Relaxed structures from a DFT study of these cases:
- the reaction Al(HCOO)* + F* + HCOOH(g) → Al(HCOO)2* + HF(g) at a top Al atom (originally bonded to 5 F) on α-AlF3(01-12) at its fivefold site
- the reaction Al(HCOO)2* + F* → Al vacancy + AlF(HCOO)2(g) at a top Al atom (originally bonded to 5 F) on α-AlF3(01-12) at its fivefold site
- the reaction Al* + 3 F* → Al vacancy + AlF3(g) at a top Al atom (originally bonded to 5 F) on α-AlF3(01-12) at its fivefold site
- the reaction Al* + 3 F* + 2 HCOOH(g) → Al vacancy + AlF(HCOO)2(g) + 2 HF(g) at a top Al atom (originally bonded to 5 F) on α-AlF3(01-12) at its fivefold site
- the vacancy left by removing a top Al atom (originally bonded to 5 F) and 3 F on α-AlF3(01-12) at its fivefold site
- the etch reaction AlF3(s) + 2 HCOOH(g) → AlF(HCOO)2(g) + 2 HF(g) of bulk AlF3 (R-3c)
- a top Al atom (originally bonded to 5 F) carrying 1 HCOO (the surface has 1 F fewer) on α-AlF3(01-12) at its fivefold site
- a top Al atom (originally bonded to 5 F) carrying 2 HCOO (the surface has 2 F fewer) on α-AlF3(01-12) at its fivefold site

They can include metastable forms and reference structures, such as a clean host or a free molecule. Learned potentials proposed many of the starting structures, and made any amorphous part.

A slab (Al48C2F142H2O4), relaxed in r2SCAN+rVV10 with the first 56 atoms held:
198
Lattice="13.872 0 0 0.5614 13.8607 0 0 0 30" pbc="T T F"
F 6.68 0.451 6
F 13.616 0.451 6.001
F 3.353 3.916 6
F 10.285 3.914 6.001
F 6.958 7.379 6.001
F 13.898 7.383 6
F 3.633 10.847 6
F 10.57 10.849 6
F 1.965 0.369 7.363
F 8.901 0.369 7.363
F 3.991 1.794 7.396
F 10.927 1.794 7.397
F 5.574 3.834 7.363
F 12.509 3.834 7.362
F 0.663 5.26 7.395
F 7.6 5.259 7.396
F 2.246 7.3 7.363
F 9.181 7.299 7.362
F 4.272 8.725 7.396
F 11.207 8.725 7.395
F 5.854 10.765 7.363
F 12.791 10.765 7.363
F 0.944 12.19 7.396
F 7.88 12.19 7.396
Al 0.153 0.141 7.579
Al 7.089 0.141 7.579
Al 3.762 3.606 7.579
Al 10.697 3.606 7.58
Al 0.434 7.072 7.579
Al 7.37 7.071 7.579
Al 4.042 10.536 7.579
Al 10.978 10.537 7.579
Al 3.605 0.18 7.966
Al 10.541 0.18 7.967
Al 0.277 3.646 7.966
Al 7.214 3.645 7.967
Al 3.886 7.111 7.966
Al 10.822 7.111 7.965
Al 0.559 10.576 7.966
Al 7.494 10.576 7.966
F 6.93 1.913 8.076
F 13.866 1.913 8.076
F 2.002 3.298 8.083
F 8.938 3.297 8.086
F 3.603 5.378 8.076
F 10.539 5.378 8.075
F 5.611 6.763 8.085
F 12.546 6.763 8.082
F 7.211 8.843 8.075
F 14.147 8.843 8.077
F 2.283 10.227 8.084
F 9.219 10.228 8.083
F 3.883 12.308 8.076
F 10.819 12.308 8.077
F 5.891 13.693 8.084
F 12.827 13.693 8.084
F 4.127 3.337 9.418
F 0.821 6.808 9.422
F 7.733 6.821 9.449
F 4.42 10.271 9.427
F 11.362 10.264 9.42
F 1.096 13.736 9.421
F 8.028 13.715 9.413
F 11.054 3.355 9.463
F 3.291 0.599 9.616
F 10.217 0.625 9.604
F 6.904 4.076 9.605
F 13.835 4.069 9.616
F 3.591 7.533 9.621
F 10.519 7.539 9.611
F 7.187 10.982 9.621
F 14.124 11.004 9.617
F 7.593 1.997 10.829
F 11.496 12.417 10.832
F 5.456 0.589 10.883
F 12.394 0.603 10.869
F 0.674 2.02 10.888
F 2.119 4.066 10.881
F 9.068 4.058 10.947
F 4.272 5.478 10.888
F 11.226 5.475 10.899
F 5.745 7.532 10.928
F 12.688 7.541 10.865
F 7.893 8.937 10.92
F 0.956 8.957 10.887
F 2.416 11.001 10.894
F 9.352 10.988 10.879
F 4.556 12.41 10.891
Al 0.275 0.283 11.131
Al 7.21 0.265 11.123
Al 3.869 3.741 11.134
Al 0.562 7.213 11.138
Al 4.17 10.666 11.146
Al 11.103 10.677 11.132
Al 10.818 3.751 11.225
Al 7.497 7.195 11.207
Al 10.677 0.283 11.313
Al 7.337 3.729 11.319
Al 10.971 7.206 11.335
Al 3.742 0.278 11.351
Al 0.406 3.754 11.355
Al 4.035 7.207 11.365
Al 0.702 10.684 11.354
Al 7.64 10.66 11.361
F 3.481 2.039 11.611
F 10.426 2.031 11.634
F 5.578 3.402 11.576
F 12.542 3.407 11.625
F 7.086 5.482 11.602
F 14.037 5.518 11.615
F 2.277 6.887 11.61
F 9.231 6.86 11.595
F 3.773 8.972 11.623
F 10.726 8.977 11.615
F 5.885 10.35 11.621
F 12.819 10.368 11.618
F 7.388 12.429 11.607
F 14.317 12.448 11.614
F 2.549 13.815 11.616
F 9.491 13.81 11.598
F 6.93 0.716 12.866
F 13.834 0.747 12.871
F 3.554 4.193 12.874
F 7.234 7.627 12.946
F 14.153 7.685 12.879
F 3.88 11.128 12.887
F 10.807 11.218 12.859
F 7.665 3.335 13.004
F 10.588 4.22 12.993
F 11.442 6.903 13.033
F 11.62 13.802 13.03
F 4.129 0.016 13.074
F 0.775 3.496 13.086
F 4.404 6.921 13.088
F 1.085 10.429 13.082
F 8.04 10.413 13.082
F 9.44 7.741 14.127
F 11.246 2.097 14.201
F 7.863 5.508 14.157
F 11.602 9.168 14.215
F 2.127 0.677 14.427
F 5.696 4.083 14.374
F 0.95 5.629 14.447
F 4.578 9.059 14.414
F 8.189 12.525 14.41
F 1.262 12.566 14.432
Al 0.397 0.439 14.51
Al 7.301 0.383 14.516
F 9.069 0.636 14.531
F 4.259 2.135 14.453
Al 3.958 3.875 14.523
F 12.644 4.222 14.473
Al 0.679 7.368 14.532
F 2.423 7.571 14.489
Al 4.295 10.789 14.531
Al 11.245 10.88 14.496
F 6.036 11.013 14.481
F 12.978 11.136 14.458
Al 7.76 7.26 14.643
Al 10.932 3.829 14.739
Al 10.864 0.443 14.79
Al 7.453 3.827 14.775
Al 11.125 7.477 14.757
Al 3.886 0.382 14.918
F 9.207 3.432 14.934
Al 0.526 3.897 14.924
Al 4.247 7.307 14.93
Al 7.819 10.746 14.923
Al 0.871 10.814 14.923
F 5.678 0.04 15.087
F 12.633 0.091 15.076
F 7.122 2.02 15.107
F 0.209 2.078 15.126
F 2.331 3.554 15.091
F 6.036 6.983 15.091
F 12.892 7.041 15.058
F 0.521 9.02 15.129
F 2.659 10.471 15.099
F 9.654 10.507 15.092
F 4.131 12.445 15.115
F 3.87 5.51 15.155
F 7.55 8.974 15.15
F 11.097 12.54 15.169
O 10.469 5.674 15.341
O 8.616 6.618 16.236
C 9.587 5.871 16.318
F 10.91 8.046 16.326
F 7.27 4.236 16.388
F 3.599 0.764 16.512
O 10.73 1.055 16.516
O 11.181 3.268 16.503
F 0.297 4.262 16.533
F 3.967 7.734 16.514
F 0.599 11.234 16.512
F 7.59 11.219 16.504
C 10.983 2.164 17.067
H 9.761 5.308 17.236
H 11.032 2.156 18.16
